Relaxed structures: GaSb/In0.5625Al0.0625Ga0.375As0.5Sb0.5 on GaSb(001)

Each layer is strained to the substrate's lattice, and an alloy is one quasirandom cell.

A superlattice of the two layers (AlAs14Ga35In12Sb34), relaxed in r2SCAN:
96
Lattice="8.6394 0 0 0 8.6394 0 0 0 36.7145" pbc="T T T"
Ga 4.339 0.005 0.683
Ga 8.624 0.088 0.721
Ga 8.599 4.239 0.691
Ga 4.366 4.319 0.672
Sb 2.17 0.02 2.219
Sb 2.167 4.306 2.181
Sb 6.473 0.012 2.26
Sb 6.478 4.31 2.268
Ga 2.156 6.473 3.733
Ga 2.18 2.173 3.766
Ga 6.462 2.159 3.804
Ga 6.485 6.483 3.782
Sb 0.01 2.164 5.306
Sb 4.311 2.165 5.34
Sb 0.013 6.478 5.307
Sb 4.309 6.477 5.302
Ga 0.008 0.001 6.846
Ga 0.006 4.32 6.853
Ga 4.315 4.329 6.865
Ga 4.313 8.632 6.859
Sb 2.158 4.323 8.406
Sb 6.484 4.323 8.394
Sb 2.156 8.637 8.401
Sb 6.485 8.637 8.389
Ga 2.158 2.158 9.942
Ga 6.484 2.16 9.934
Ga 2.157 6.482 9.946
Ga 6.485 6.48 9.938
Sb -0.001 2.162 11.489
Sb 4.322 2.156 11.476
Sb -0.001 6.478 11.487
Sb 4.322 6.484 11.477
Ga 4.326 0.001 13.028
Ga 0.006 4.322 13.037
Ga 4.315 4.319 13.01
Ga 8.634 8.637 13.027
Sb 2.176 4.322 14.577
Sb 6.464 4.32 14.552
Sb 2.159 8.637 14.558
Sb 6.482 8.636 14.582
Ga 2.166 2.147 16.108
Ga 6.474 2.174 16.106
Ga 2.182 6.493 16.118
Ga 6.459 6.461 16.115
Sb 8.638 2.211 17.63
Sb 8.638 6.422 17.618
Sb 4.322 2.138 17.656
Sb 4.324 6.501 17.691
Ga 0.06 4.323 19.203
Ga 4.259 4.302 19.17
Ga 4.346 0.019 19.269
In 8.596 8.629 19.335
As 2.175 4.31 20.532
As 2.284 8.638 20.645
Sb 6.459 4.314 20.703
As 6.338 0.01 20.803
In 2.194 2.183 22.127
In 2.267 6.442 22.11
Ga 6.432 2.086 22.22
Ga 6.348 6.558 22.181
As 8.56 2.112 23.542
Sb 8.547 6.513 23.642
As 4.391 2.226 23.655
As 4.4 6.407 23.702
Al 4.374 4.293 25.04
In 4.301 0.019 25.182
In 8.565 4.174 25.176
In 0.045 0.134 25.288
Sb 2.285 4.287 26.666
As 2.206 0.054 26.784
Sb 6.323 4.177 26.84
Sb 6.453 0.121 26.972
In 2.214 6.557 28.316
In 2.298 2.106 28.442
In 6.455 6.424 28.468
Ga 6.325 2.192 28.594
Sb 8.576 2.232 29.996
As 4.372 2.133 30.122
Sb 0.055 6.405 30.083
Sb 4.294 6.51 30.193
Ga 4.258 4.197 31.537
Ga 4.364 0.124 31.647
Ga 0.084 4.289 31.627
In 8.591 0.025 31.712
As 2.2 4.251 32.941
As 2.284 0.06 33.006
Sb 6.453 4.295 33.086
As 6.353 0.047 33.196
In 2.296 6.464 34.412
Ga 6.34 6.562 34.531
Ga 6.45 2.101 34.642
In 2.181 2.166 34.582
As 8.551 2.144 36.024
As 4.389 6.483 36.046
Sb 8.573 6.5 35.961
As 4.403 2.161 36.069
